Relaxed structures: P4/mmm TiAlN2(001) [rock salt (100)] on P21/m MoTe2(001)

15 cells of TiAlN2(001) on 6 of MoTe2(001), with [4-10] along [1-30]; the film is strained by +2.1% and +1.5% in the plane and −0.9% along its normal. The learned potential PET-MAD placed the film on the substrate, for up to three pairs of terminations. DFT then relaxed up to 6 Å on each side of the interface, with the rest of the substrate held and the rest of the film rigid, and the same atoms of each slab alone.

The interface (45 Al, 24 Mo, 90 N, 48 Te and 45 Ti atoms), relaxed in r2SCAN+rVV10:
252
Lattice="10.4918 6.3308 0 -10.4918 6.3308 0 0 0 38.4" pbc="T T F"
Te -6.115 5.041 7.109
Te -2.618 5.041 7.109
Te 0.879 5.041 7.109
Te 4.376 5.041 7.109
Te 7.873 5.041 7.109
Te 0.879 11.372 7.109
Te -0.872 1.897 7.679
Te 2.625 1.897 7.679
Te -4.369 8.228 7.679
Te -0.872 8.228 7.679
Te 2.625 8.228 7.679
Te 6.122 8.228 7.679
Mo -4.368 4.376 9.059
Mo -0.871 4.376 9.059
Mo 2.626 4.376 9.059
Mo 6.124 4.376 9.059
Mo -0.871 10.707 9.059
Mo 2.626 10.707 9.059
Mo -9.618 6.663 9.259
Mo -6.121 6.663 9.259
Mo -2.623 6.663 9.259
Mo 0.874 6.663 9.259
Mo 4.371 6.663 9.259
Mo 7.868 6.663 9.259
Te -2.622 2.803 10.608
Te 0.875 2.803 10.608
Te 4.373 2.803 10.608
Te -2.622 9.134 10.608
Te 0.875 9.134 10.608
Te 4.373 9.134 10.608
Te -7.869 5.999 11.208
Te -4.372 5.999 11.208
Te -0.874 5.999 11.208
Te 2.623 5.999 11.208
Te 6.12 5.999 11.208
Te 9.617 5.999 11.208
Te -0.871 3.382 14.233
Te 2.636 3.38 14.232
Te -4.296 3.34 14.269
Te -4.43 9.673 14.278
Te -0.858 9.679 14.29
Te 2.632 9.68 14.283
Te -9.602 6.472 14.785
Te -6.096 6.46 14.762
Te 0.885 6.511 14.768
Te 7.871 6.454 14.756
Te -2.619 6.598 14.927
Te 4.385 6.593 14.922
Mo -6.06 3.995 16.186
Mo 0.884 3.98 16.179
Mo -2.557 4.053 16.23
Mo 4.314 4.061 16.233
Mo -2.663 10.33 16.19
Mo 0.895 10.398 16.24
Mo -0.916 1.663 16.314
Mo 2.694 1.667 16.319
Mo -4.592 8.043 16.401
Mo 2.467 8.048 16.407
Mo 6.366 8.036 16.387
Mo -0.689 8.051 16.412
Te -7.776 5.557 17.803
Te -4.312 5.572 17.791
Te -0.779 5.601 17.768
Te 2.527 5.598 17.777
Te 6.083 5.567 17.8
Te -0.921 11.886 17.802
Te 0.883 2.194 18.211
Te -2.677 8.675 18.22
Te 4.464 8.66 18.218
Te -2.454 2.396 18.346
Te -6.271 8.756 18.349
Te 0.898 8.861 18.37
Ti -7.445 5.232 21.001
Ti 5.217 5.216 21.038
Ti -1.107 11.563 20.994
Ti 0.971 1.039 21.052
Ti -1.147 3.103 21.096
Ti 3.105 3.097 21.088
N -5.354 5.202 21.147
Ti -3.264 5.21 21.06
Ti 0.985 5.202 21.074
N 7.301 5.203 21.139
Ti -5.331 7.322 21.099
Ti -1.125 7.282 21.11
Ti 3.08 7.292 21.107
Ti 7.285 7.335 21.09
Ti -3.187 9.404 21.059
Ti 0.972 9.411 21.091
Ti 5.134 9.409 21.065
N 0.97 11.542 21.128
N -1.117 0.995 21.163
N -3.257 3.112 21.225
N 0.979 3.125 21.209
N -1.143 5.196 21.172
N 3.103 5.198 21.164
N -7.428 7.32 21.165
N -3.232 7.296 21.176
N 0.978 7.285 21.187
N 5.186 7.303 21.172
N -5.281 9.435 21.212
N -1.113 9.42 21.181
N 3.056 9.424 21.184
Al -1.114 0.979 23.136
N 0.975 0.985 23.146
N -7.432 5.213 23.138
Al -5.346 5.197 23.123
N -3.242 5.21 23.148
Al -1.135 5.193 23.139
N 0.98 5.205 23.148
Al 3.095 5.193 23.134
N 5.195 5.209 23.144
Al 7.293 5.199 23.116
Al -7.43 7.311 23.136
N -5.326 7.306 23.15
Al -3.228 7.311 23.145
N -1.127 7.299 23.15
N 3.081 7.3 23.149
Al 5.181 7.309 23.142
N 7.276 7.307 23.15
Al -1.119 9.446 23.143
Al 3.067 9.446 23.145
N -1.113 11.544 23.137
Al 0.972 11.545 23.109
Al -3.243 3.108 23.164
N -1.128 3.104 23.158
Al 0.979 3.106 23.158
N 3.084 3.103 23.157
Al 0.977 7.305 23.151
Al -5.297 9.441 23.157
N -3.205 9.428 23.155
N 0.974 9.427 23.165
N 5.153 9.429 23.156
N -1.121 1.002 25.226
Ti 0.975 0.962 25.206
N -3.226 3.089 25.227
Ti -1.124 3.107 25.205
N 0.977 3.09 25.228
Ti 3.078 3.107 25.205
Ti -7.423 5.223 25.207
N -5.327 5.196 25.227
Ti -3.23 5.224 25.204
N -1.126 5.196 25.226
Ti 0.978 5.22 25.202
N 3.08 5.196 25.226
Ti 5.182 5.224 25.205
N 7.278 5.196 25.227
N -7.419 7.333 25.226
Ti -5.321 7.288 25.202
N -3.223 7.333 25.227
Ti -1.125 7.288 25.201
N 0.976 7.331 25.226
Ti 3.077 7.288 25.201
N 5.175 7.332 25.226
Ti 7.273 7.288 25.203
N -5.314 9.42 25.227
Ti -3.213 9.439 25.209
N -1.12 9.421 25.227
Ti 0.975 9.44 25.207
N 3.07 9.421 25.228
Ti 5.163 9.438 25.209
N 0.974 11.53 25.227
Ti -1.12 11.553 25.207
Al -1.122 0.986 27.281
N 0.976 0.986 27.281
Al -3.221 3.096 27.281
N -1.122 3.096 27.281
Al 0.976 3.096 27.281
N 3.074 3.096 27.281
N -7.417 5.206 27.281
Al -5.319 5.206 27.281
N -3.221 5.206 27.281
Al -1.122 5.206 27.281
N 0.976 5.206 27.281
Al 3.074 5.206 27.281
N 5.173 5.206 27.281
Al 7.271 5.206 27.281
Al -7.417 7.317 27.281
N -5.319 7.317 27.281
Al -3.221 7.317 27.281
N -1.122 7.317 27.281
Al 0.976 7.317 27.281
N 3.074 7.317 27.281
Al 5.173 7.317 27.281
N 7.271 7.317 27.281
Al -5.319 9.427 27.281
N -3.221 9.427 27.281
Al -1.122 9.427 27.281
N 0.976 9.427 27.281
Al 3.074 9.427 27.281
N 5.173 9.427 27.281
N -1.122 11.537 27.281
Al 0.976 11.537 27.281
N -1.123 0.985 29.331
Ti 0.975 0.985 29.342
N -3.222 3.096 29.331
Ti -1.123 3.095 29.342
N 0.975 3.096 29.331
Ti 3.074 3.095 29.342
Ti -7.418 5.206 29.342
N -5.32 5.206 29.331
Ti -3.221 5.206 29.342
N -1.123 5.206 29.331
Ti 0.975 5.205 29.342
N 3.073 5.206 29.331
Ti 5.172 5.205 29.342
N 7.27 5.206 29.331
N -7.418 7.316 29.331
Ti -5.32 7.316 29.342
N -3.222 7.316 29.331
Ti -1.123 7.316 29.342
N 0.975 7.316 29.331
Ti 3.074 7.316 29.342
N 5.172 7.316 29.331
Ti 7.27 7.316 29.342
N -5.32 9.426 29.331
Ti -3.221 9.426 29.342
N -1.123 9.426 29.331
Ti 0.975 9.426 29.342
N 3.074 9.426 29.331
Ti 5.172 9.426 29.342
Ti -1.123 11.536 29.342
N 0.975 11.537 29.331
Al -1.121 0.989 31.383
Al -3.219 3.099 31.383
Al 0.977 3.099 31.383
Al -5.318 5.209 31.383
Al -1.121 5.209 31.383
Al 3.076 5.209 31.383
Al 7.272 5.209 31.383
Al -7.416 7.319 31.383
Al -3.219 7.319 31.383
Al 0.977 7.319 31.383
Al 5.174 7.319 31.383
Al -5.318 9.429 31.383
Al -1.121 9.43 31.383
Al 3.076 9.43 31.383
Al 0.977 11.54 31.383
N 0.971 0.985 31.47
N -1.127 3.096 31.47
N 3.069 3.096 31.47
N -7.422 5.206 31.47
N -3.226 5.206 31.47
N 0.971 5.206 31.47
N 5.168 5.206 31.47
N -5.324 7.316 31.47
N -1.127 7.316 31.47
N 3.069 7.316 31.47
N 7.266 7.316 31.47
N -3.226 9.426 31.47
N 0.971 9.426 31.47
N 5.168 9.426 31.47
N -1.127 11.537 31.47

The strained slab of P4/mmm TiAlN2(001) [rock salt (100)] alone (45 Al, 90 N and 45 Ti atoms), relaxed in r2SCAN+rVV10:
180
Lattice="10.4918 6.3308 0 -10.4918 6.3308 0 0 0 24" pbc="T T F"
N -1.105 1.036 6.8
Ti 0.993 1.036 6.829
N -3.203 3.146 6.799
Ti -1.105 3.146 6.829
N 0.993 3.146 6.799
Ti 3.092 3.146 6.829
N 5.19 3.146 6.799
Ti -7.4 5.257 6.829
N -5.302 5.257 6.8
Ti -3.203 5.256 6.829
N -1.105 5.257 6.8
Ti 0.993 5.257 6.829
N 3.092 5.257 6.8
Ti 5.19 5.256 6.829
N 7.288 5.257 6.8
N -7.4 7.367 6.8
Ti -5.301 7.367 6.829
N -3.203 7.367 6.799
Ti -1.105 7.367 6.829
N 0.993 7.367 6.799
Ti 3.092 7.367 6.829
N 5.19 7.367 6.799
Ti 7.288 7.367 6.829
Ti -3.203 9.477 6.829
N -1.105 9.477 6.8
Ti 0.994 9.477 6.829
N 3.092 9.477 6.8
Ti 5.19 9.477 6.829
Ti -1.105 11.587 6.829
N 0.993 11.587 6.799
Al -1.105 1.036 8.848
N 0.993 1.037 8.835
Al -3.203 3.146 8.848
N -1.105 3.146 8.835
Al 0.993 3.147 8.848
N 3.091 3.146 8.835
Al 5.19 3.147 8.848
N -7.399 5.256 8.835
Al -5.301 5.257 8.848
N -3.202 5.256 8.835
Al -1.104 5.257 8.848
N 0.994 5.257 8.835
Al 3.092 5.256 8.848
N 5.19 5.257 8.835
Al 7.289 5.256 8.848
Al -7.4 7.367 8.848
N -5.302 7.367 8.835
Al -3.203 7.367 8.848
N -1.105 7.367 8.835
Al 0.994 7.367 8.848
N 3.092 7.366 8.835
Al 5.19 7.367 8.848
N 7.289 7.367 8.835
N -3.203 9.477 8.835
Al -1.105 9.477 8.848
N 0.993 9.478 8.835
Al 3.092 9.477 8.848
N 5.189 9.478 8.835
N -1.105 11.587 8.835
Al 0.994 11.588 8.848
N -1.105 1.036 10.907
Ti 0.993 1.036 10.91
N -3.203 3.146 10.907
Ti -1.105 3.146 10.91
N 0.994 3.147 10.907
Ti 3.092 3.146 10.91
N 5.19 3.146 10.907
Ti -7.4 5.257 10.91
N -5.301 5.257 10.907
Ti -3.203 5.257 10.91
N -1.105 5.257 10.907
Ti 0.994 5.257 10.91
N 3.092 5.257 10.907
Ti 5.19 5.257 10.91
N 7.289 5.257 10.907
N -7.4 7.367 10.907
Ti -5.301 7.367 10.91
N -3.203 7.367 10.907
Ti -1.105 7.367 10.91
N 0.994 7.367 10.907
Ti 3.092 7.367 10.91
N 5.19 7.367 10.907
Ti 7.289 7.367 10.91
Ti -3.203 9.477 10.91
N -1.105 9.477 10.907
Ti 0.993 9.477 10.91
N 3.092 9.477 10.907
Ti 5.19 9.477 10.91
Ti -1.105 11.587 10.91
N 0.994 11.587 10.907
Al -1.105 1.036 12.976
N 0.994 1.036 12.976
Al -3.203 3.147 12.976
N -1.105 3.147 12.976
Al 0.994 3.147 12.976
N 3.092 3.147 12.976
Al 5.19 3.147 12.976
N -7.4 5.257 12.976
Al -5.301 5.257 12.976
N -3.203 5.257 12.976
Al -1.105 5.257 12.976
N 0.994 5.257 12.976
Al 3.092 5.257 12.976
N 5.19 5.257 12.976
Al 7.289 5.257 12.976
Al -7.4 7.367 12.976
N -5.301 7.367 12.976
Al -3.203 7.367 12.976
N -1.105 7.367 12.976
Al 0.994 7.367 12.976
N 3.092 7.367 12.976
Al 5.19 7.367 12.976
N 7.289 7.367 12.976
N -3.203 9.477 12.976
Al -1.105 9.477 12.976
N 0.994 9.477 12.976
Al 3.092 9.477 12.976
N 5.19 9.477 12.976
N -1.105 11.588 12.976
Al 0.994 11.588 12.976
N -1.105 1.036 15.025
Ti 0.993 1.035 15.036
N -3.204 3.146 15.025
Ti -1.105 3.146 15.036
N 0.993 3.146 15.025
Ti 3.091 3.146 15.036
N 5.189 3.146 15.025
Ti -7.4 5.256 15.036
N -5.302 5.256 15.025
Ti -3.204 5.256 15.036
N -1.106 5.256 15.025
Ti 0.993 5.256 15.036
N 3.091 5.256 15.025
Ti 5.19 5.256 15.036
N 7.288 5.256 15.025
N -7.401 7.367 15.025
Ti -5.302 7.366 15.036
N -3.204 7.367 15.025
Ti -1.105 7.366 15.036
N 0.993 7.367 15.025
Ti 3.091 7.366 15.036
N 5.189 7.367 15.025
Ti 7.288 7.366 15.036
Ti -3.204 9.476 15.036
N -1.105 9.477 15.025
Ti 0.993 9.476 15.036
N 3.091 9.477 15.025
Ti 5.19 9.476 15.036
Ti -1.105 11.587 15.036
N 0.993 11.587 15.025
Al -1.103 1.039 17.077
Al -3.202 3.149 17.077
Al 0.995 3.149 17.077
Al 5.192 3.149 17.077
Al -5.3 5.259 17.077
Al -1.103 5.259 17.077
Al 3.093 5.259 17.077
Al 7.29 5.259 17.077
Al -7.398 7.37 17.077
Al -3.202 7.37 17.077
Al 0.995 7.37 17.077
Al 5.192 7.37 17.077
Al -1.103 9.48 17.077
Al 3.093 9.48 17.077
Al 0.995 11.59 17.077
N 0.989 1.036 17.164
N -1.11 3.146 17.164
N 3.087 3.146 17.164
N -7.405 5.256 17.164
N -3.208 5.256 17.164
N 0.989 5.256 17.164
N 5.185 5.256 17.164
N -5.306 7.367 17.164
N -1.11 7.367 17.164
N 3.087 7.367 17.164
N 7.284 7.367 17.164
N -3.208 9.477 17.164
N 0.989 9.477 17.164
N 5.185 9.477 17.164
N -1.11 11.587 17.164

The interface (45 Al, 24 Mo, 90 N, 48 Te and 45 Ti atoms), relaxed in r2SCAN+rVV10:
252
Lattice="10.4918 6.3308 0 -10.4918 6.3308 0 0 0 38.4" pbc="T T F"
Te -4.371 3.628 7.106
Te -0.874 3.628 7.106
Te 2.623 3.628 7.106
Te -4.371 9.959 7.106
Te -0.874 9.959 7.106
Te 2.623 9.959 7.106
Te -9.618 6.771 7.679
Te -6.12 6.771 7.679
Te -2.623 6.771 7.679
Te 0.874 6.771 7.679
Te 4.371 6.771 7.679
Te 7.869 6.771 7.679
Mo -6.119 4.297 9.055
Mo -2.622 4.297 9.055
Mo 0.876 4.297 9.055
Mo 4.373 4.297 9.055
Mo -2.622 10.628 9.055
Mo 0.876 10.628 9.055
Mo -0.877 2.01 9.258
Mo 2.62 2.01 9.258
Mo -4.374 8.34 9.258
Mo -0.877 8.34 9.258
Mo 2.621 8.34 9.258
Mo 6.118 8.34 9.258
Te -7.876 5.863 10.605
Te -4.378 5.863 10.605
Te -0.881 5.863 10.605
Te 2.616 5.863 10.605
Te 6.113 5.863 10.605
Te 9.611 5.863 10.605
Te -2.623 2.672 11.208
Te 0.874 2.672 11.208
Te 4.372 2.672 11.208
Te -2.623 9.003 11.208
Te 0.874 9.003 11.208
Te 4.372 9.003 11.208
Te -2.64 6.397 14.233
Te 0.911 6.407 14.195
Te 4.328 6.412 14.205
Te 7.875 6.399 14.249
Te -9.661 6.407 14.269
Te -6.079 6.412 14.273
Te -0.85 3.3 14.733
Te -4.411 9.641 14.734
Te 2.629 9.664 14.684
Te -0.904 9.557 14.843
Te -4.346 3.22 14.858
Te 2.621 3.18 14.89
Mo -0.842 5.821 16.137
Mo -4.335 5.703 16.225
Mo 2.616 5.744 16.186
Mo -7.873 5.769 16.166
Mo 6.072 5.81 16.151
Mo -0.909 12.023 16.225
Mo -2.429 1.754 16.345
Mo -2.823 8.096 16.328
Mo 1.049 8.11 16.288
Mo 4.194 8.101 16.304
Mo 0.689 1.724 16.392
Mo -5.928 8.058 16.395
Te 0.868 4.197 17.727
Te 4.335 4.199 17.745
Te -6.103 4.19 17.782
Te -2.456 4.197 17.765
Te -2.782 10.528 17.779
Te 0.89 10.522 17.78
Te -0.851 7.583 18.135
Te -7.86 7.393 18.207
Te 6.083 7.542 18.16
Te 2.601 7.421 18.307
Te -0.937 0.916 18.352
Te -4.282 7.27 18.358
Ti -5.666 4.361 20.975
Ti -1.485 4.366 21.017
Ti 7.002 4.361 20.999
Ti -7.742 6.516 21.024
Ti -3.563 6.491 21.049
Ti 2.751 8.543 21.044
Ti -1.411 8.555 21.031
Ti 0.674 10.69 20.962
Ti -3.565 2.242 21.05
Ti 0.653 2.284 21.089
N -3.575 4.371 21.109
N 0.649 4.37 21.149
Ti 2.773 4.369 21.073
N 4.883 4.37 21.143
Ti 0.654 6.458 21.08
Ti 4.875 6.47 21.07
Ti 9.074 6.498 21.05
Ti -5.623 8.603 21.085
N 0.668 8.578 21.134
N 4.838 8.585 21.14
N -1.408 10.701 21.1
N 2.749 10.701 21.102
N -1.458 2.283 21.162
N 2.763 2.288 21.17
N 2.766 6.444 21.211
N -9.818 6.488 21.154
N -5.661 6.482 21.164
N -1.455 6.456 21.16
N 6.974 6.465 21.16
N -3.514 8.605 21.155
N -3.55 2.269 23.119
Al -1.455 2.269 23.122
N 0.654 2.274 23.127
Al 2.761 2.261 23.131
N -5.651 4.366 23.111
Al -3.563 4.372 23.09
N -1.46 4.369 23.119
Al 0.643 4.373 23.114
N 2.764 4.363 23.132
Al 4.884 4.372 23.11
N 6.979 4.367 23.117
Al -9.825 6.463 23.115
N -7.738 6.478 23.128
Al -5.649 6.463 23.118
N -3.546 6.472 23.129
Al -1.454 6.467 23.122
N 0.649 6.468 23.13
Al 2.763 6.47 23.146
N 4.872 6.47 23.129
Al 6.971 6.465 23.121
N 9.061 6.474 23.132
N -5.625 8.603 23.127
Al -3.517 8.599 23.117
N -1.428 8.594 23.117
Al 0.662 8.601 23.108
N 2.755 8.594 23.125
Al 4.846 8.601 23.112
Al -1.418 10.698 23.082
N 0.666 10.696 23.109
Al 2.752 10.703 23.077
N -1.443 2.245 25.199
N 2.759 2.243 25.201
Ti -3.543 2.286 25.176
Ti 0.657 2.285 25.175
Ti -5.642 4.363 25.178
N -3.546 4.372 25.2
Ti -1.449 4.365 25.176
N 0.655 4.372 25.2
Ti 2.761 4.361 25.176
N 4.864 4.372 25.2
Ti 6.965 4.364 25.178
N -9.831 6.491 25.2
Ti -7.736 6.457 25.181
N -5.638 6.491 25.199
Ti -3.541 6.458 25.179
N -1.443 6.492 25.201
Ti 0.654 6.459 25.177
N 2.759 6.492 25.201
Ti 4.864 6.459 25.178
N 6.96 6.492 25.2
Ti 9.057 6.457 25.18
Ti -5.631 8.616 25.175
N -3.532 8.575 25.199
Ti -1.434 8.615 25.177
N 0.661 8.575 25.2
Ti 2.756 8.619 25.179
N 4.854 8.575 25.2
N -1.432 10.702 25.2
Ti 0.663 10.694 25.179
N 2.756 10.703 25.2
N -3.537 2.259 27.255
Al -1.439 2.259 27.255
N 0.66 2.259 27.255
Al 2.758 2.259 27.255
N -5.635 4.369 27.255
Al -3.537 4.369 27.255
N -1.439 4.369 27.255
Al 0.66 4.369 27.255
N 2.758 4.369 27.255
Al 4.856 4.369 27.255
N 6.955 4.369 27.255
Al -9.832 6.48 27.255
N -7.734 6.48 27.255
Al -5.635 6.48 27.255
N -3.537 6.48 27.255
Al -1.439 6.48 27.255
N 0.66 6.48 27.255
Al 2.758 6.48 27.255
N 4.856 6.48 27.255
Al 6.955 6.48 27.255
N 9.053 6.48 27.255
N -5.635 8.59 27.255
Al -3.537 8.59 27.255
N -1.439 8.59 27.255
Al 0.66 8.59 27.255
N 2.758 8.59 27.255
Al 4.856 8.59 27.255
Al -1.439 10.7 27.255
N 0.66 10.7 27.255
Al 2.758 10.7 27.255
Ti -3.538 2.258 29.316
N -1.44 2.259 29.305
Ti 0.659 2.258 29.316
N 2.757 2.259 29.305
Ti -5.636 4.369 29.316
N -3.538 4.369 29.305
Ti -1.439 4.369 29.316
N 0.659 4.369 29.305
Ti 2.757 4.369 29.316
N 4.855 4.369 29.305
Ti 6.954 4.369 29.316
N -9.833 6.479 29.305
Ti -7.734 6.479 29.316
N -5.636 6.479 29.305
Ti -3.538 6.479 29.316
N -1.44 6.479 29.305
Ti 0.659 6.479 29.316
N 2.757 6.479 29.305
Ti 4.856 6.479 29.316
N 6.954 6.479 29.305
Ti 9.052 6.479 29.316
Ti -5.636 8.589 29.316
N -3.538 8.589 29.305
Ti -1.439 8.589 29.316
N 0.659 8.589 29.305
Ti 2.757 8.589 29.316
N 4.856 8.589 29.305
N -1.44 10.7 29.305
Ti 0.659 10.699 29.316
N 2.757 10.7 29.305
N -3.542 2.259 31.444
Al -1.437 2.262 31.356
N 0.655 2.259 31.444
Al 2.759 2.262 31.356
N -5.64 4.369 31.444
Al -3.536 4.372 31.356
N -1.444 4.369 31.444
Al 0.661 4.372 31.356
N 2.753 4.369 31.444
Al 4.858 4.372 31.356
N 6.95 4.369 31.444
Al -9.831 6.482 31.356
N -7.739 6.479 31.444
Al -5.634 6.482 31.356
N -3.542 6.479 31.444
Al -1.437 6.482 31.356
N 0.655 6.479 31.444
Al 2.759 6.482 31.356
N 4.851 6.479 31.444
Al 6.956 6.482 31.356
N 9.048 6.479 31.444
N -5.64 8.59 31.444
Al -3.536 8.593 31.356
N -1.444 8.589 31.444
Al 0.661 8.593 31.356
N 2.753 8.589 31.444
Al 4.858 8.593 31.356
Al -1.437 10.703 31.356
N 0.655 10.7 31.444
Al 2.759 10.703 31.356

The interface (45 Al, 24 Mo, 90 N, 48 Te and 45 Ti atoms), relaxed in r2SCAN+rVV10:
252
Lattice="10.4918 6.3308 0 -10.4918 6.3308 0 0 0 38.4" pbc="T T F"
Te -6.115 5.041 7.172
Te -2.618 5.041 7.172
Te 0.879 5.041 7.172
Te 4.376 5.041 7.172
Te 7.873 5.041 7.172
Te 0.879 11.372 7.172
Te -0.872 1.897 7.742
Te 2.625 1.897 7.742
Te -4.369 8.228 7.742
Te -0.872 8.228 7.742
Te 2.625 8.228 7.742
Te 6.122 8.228 7.742
Mo -4.368 4.376 9.122
Mo -0.871 4.376 9.122
Mo 2.626 4.376 9.122
Mo 6.124 4.376 9.122
Mo -0.871 10.707 9.122
Mo 2.626 10.707 9.122
Mo -9.618 6.663 9.322
Mo -6.121 6.663 9.322
Mo -2.623 6.663 9.322
Mo 0.874 6.663 9.322
Mo 4.371 6.663 9.322
Mo 7.868 6.663 9.322
Te -2.622 2.803 10.671
Te 0.875 2.803 10.671
Te 4.373 2.803 10.671
Te -2.622 9.134 10.671
Te 0.875 9.134 10.671
Te 4.373 9.134 10.671
Te -7.869 5.999 11.271
Te -4.372 5.999 11.271
Te -0.874 5.999 11.271
Te 2.623 5.999 11.271
Te 6.12 5.999 11.271
Te 9.617 5.999 11.271
Te -0.868 3.393 14.306
Te 2.678 3.368 14.258
Te -4.406 9.705 14.255
Te -0.855 9.739 14.325
Te -4.312 3.387 14.374
Te 2.606 9.723 14.396
Te -6.099 6.481 14.79
Te 0.935 6.527 14.828
Te 7.827 6.521 14.822
Te -9.64 6.577 14.929
Te -2.566 6.584 14.918
Te 4.38 6.65 14.989
Mo 0.943 3.993 16.2
Mo 4.383 4.062 16.241
Mo -2.686 10.329 16.208
Mo -6.078 4.058 16.282
Mo -2.544 4.12 16.302
Mo 0.834 10.451 16.321
Mo -1.067 1.729 16.421
Mo 2.789 1.713 16.385
Mo -4.495 8.053 16.385
Mo -0.664 8.071 16.433
Mo 2.446 8.1 16.523
Mo 6.313 8.104 16.515
Te -0.666 5.624 17.835
Te 2.639 5.595 17.787
Te 6.096 5.606 17.796
Te -7.87 5.627 17.868
Te -4.308 5.633 17.865
Te -1.07 11.951 17.859
Te 0.888 2.247 18.22
Te -2.619 8.607 18.236
Te 4.393 8.776 18.327
Te -6.104 8.694 18.371
Te -2.502 2.594 18.454
Te 0.789 8.926 18.463
Al -8.08 5.588 20.811
Al -3.996 5.569 20.838
Al 8.735 5.531 20.897
Al 0.202 5.525 21.008
Al -1.875 3.419 21.139
N -1.937 5.53 21.15
N -6.042 5.553 21.129
Al 0.307 9.746 21.137
Al 4.454 9.673 21.103
N 0.363 11.867 21.134
N -1.789 1.233 21.194
Al 0.299 1.343 21.166
N -3.992 3.346 21.188
N 0.237 3.477 21.198
N 4.469 3.519 21.247
N 2.339 5.522 21.218
Al 4.471 5.52 21.212
N 6.604 5.525 21.207
N 0.224 7.545 21.204
N 4.468 7.518 21.234
Al -1.867 7.65 21.191
N -8.104 7.704 21.177
Al -6.03 7.714 21.16
N -3.964 7.69 21.184
N 2.409 9.65 21.187
Al -3.905 9.791 21.245
N -1.798 9.79 21.194
Al 2.35 3.465 21.254
Al 2.364 7.577 21.267
Al 6.56 7.584 21.263
Ti -1.808 1.231 23.226
N -1.854 3.397 23.249
Ti -3.951 3.483 23.213
Ti 0.239 3.483 23.239
Ti -6.033 5.522 23.187
Ti -1.869 5.52 23.213
Ti -8.119 7.573 23.231
Ti -3.947 7.571 23.232
Ti 0.247 7.567 23.235
N 0.285 9.729 23.248
Ti -1.805 9.825 23.231
Ti 2.379 9.812 23.211
Ti 0.289 11.856 23.201
N 0.281 1.324 23.257
N 2.354 3.405 23.29
Ti 4.465 3.468 23.274
N -8.115 5.527 23.323
N -3.952 5.527 23.324
N 0.229 5.523 23.322
Ti 2.326 5.52 23.274
N 4.468 5.526 23.332
Ti 6.613 5.521 23.265
N 8.696 5.526 23.342
N 2.355 7.641 23.293
Ti 4.462 7.588 23.273
N 6.572 7.642 23.288
N -6.032 7.656 23.267
N -1.85 7.653 23.262
N -3.917 9.737 23.287
N 4.459 9.727 23.273
N -1.823 1.312 25.348
Al 0.27 1.31 25.316
N -3.934 3.407 25.345
Al -1.844 3.406 25.314
N 0.254 3.412 25.349
Al 2.354 3.405 25.326
Al -8.124 5.524 25.344
N -6.031 5.527 25.346
Al -3.939 5.523 25.346
N -1.846 5.524 25.346
N -8.127 7.646 25.346
Al -6.031 7.632 25.323
N -3.934 7.644 25.347
Al -1.838 7.644 25.314
N 0.256 7.638 25.348
Al 2.353 7.648 25.325
Al 6.573 7.648 25.322
Al -3.918 9.736 25.325
N -1.821 9.74 25.348
Al 0.275 9.742 25.314
N 2.364 9.737 25.345
Al 4.461 9.75 25.321
N 0.279 11.857 25.346
N 4.464 3.416 25.359
Al 0.242 5.525 25.352
N 2.356 5.524 25.361
Al 4.467 5.527 25.352
N 6.569 5.525 25.36
Al 8.683 5.527 25.356
N 4.463 7.633 25.358
Ti -1.832 1.306 27.413
N 0.266 1.306 27.413
Ti -3.931 3.416 27.413
N -1.832 3.416 27.413
Ti 0.266 3.416 27.413
N 2.364 3.416 27.413
Ti 4.463 3.416 27.413
N -8.128 5.526 27.413
Ti -6.029 5.526 27.413
N -3.931 5.526 27.413
Ti -1.832 5.526 27.413
N 0.266 5.526 27.413
Ti 2.364 5.526 27.413
N 4.463 5.526 27.413
Ti 6.561 5.526 27.413
N 8.659 5.526 27.413
Ti -8.128 7.636 27.413
N -6.029 7.636 27.413
Ti -3.931 7.636 27.413
N -1.833 7.636 27.413
Ti 0.266 7.636 27.413
N 2.364 7.636 27.413
Ti 4.462 7.636 27.413
N 6.561 7.636 27.413
N -3.931 9.746 27.413
Ti -1.832 9.747 27.413
N 0.266 9.746 27.413
Ti 2.364 9.746 27.413
N 4.463 9.746 27.413
Ti 0.266 11.857 27.413
N -1.834 1.305 29.47
Al 0.267 1.306 29.47
N -3.932 3.415 29.47
Al -1.832 3.416 29.47
N 0.265 3.415 29.47
Al 2.365 3.416 29.47
N 4.461 3.415 29.47
Al -8.127 5.526 29.47
N -6.03 5.525 29.47
Al -3.93 5.526 29.47
N -1.834 5.525 29.47
Al 0.267 5.526 29.47
N 2.363 5.525 29.47
Al 4.463 5.526 29.47
N 6.56 5.525 29.47
Al 8.66 5.526 29.47
N -8.129 7.636 29.47
Al -6.028 7.636 29.47
N -3.932 7.636 29.47
Al -1.832 7.636 29.47
N 0.265 7.636 29.47
Al 2.365 7.636 29.47
N 4.461 7.636 29.47
Al 6.562 7.636 29.47
Al -3.93 9.747 29.47
N -1.834 9.746 29.47
Al 0.267 9.747 29.47
N 2.363 9.746 29.47
Al 4.463 9.747 29.47
N 0.265 11.856 29.47
Ti -1.837 1.303 31.455
N 0.262 1.304 31.492
Ti -3.935 3.413 31.455
N -1.836 3.414 31.492
Ti 0.262 3.413 31.455
N 2.361 3.414 31.492
Ti 4.458 3.413 31.455
N -8.131 5.525 31.492
Ti -6.033 5.524 31.455
N -3.934 5.525 31.492
Ti -1.837 5.524 31.455
N 0.262 5.525 31.492
Ti 2.36 5.524 31.455
N 4.459 5.525 31.492
Ti 6.557 5.524 31.455
N 8.656 5.525 31.492
Ti -8.132 7.634 31.455
N -6.033 7.635 31.492
Ti -3.935 7.634 31.455
N -1.836 7.635 31.492
Ti 0.262 7.634 31.455
N 2.361 7.635 31.492
Ti 4.458 7.634 31.455
N 6.557 7.635 31.492
N -3.934 9.745 31.492
Ti -1.837 9.744 31.455
N 0.262 9.745 31.492
Ti 2.36 9.744 31.455
N 4.459 9.745 31.492
Ti 0.262 11.854 31.455
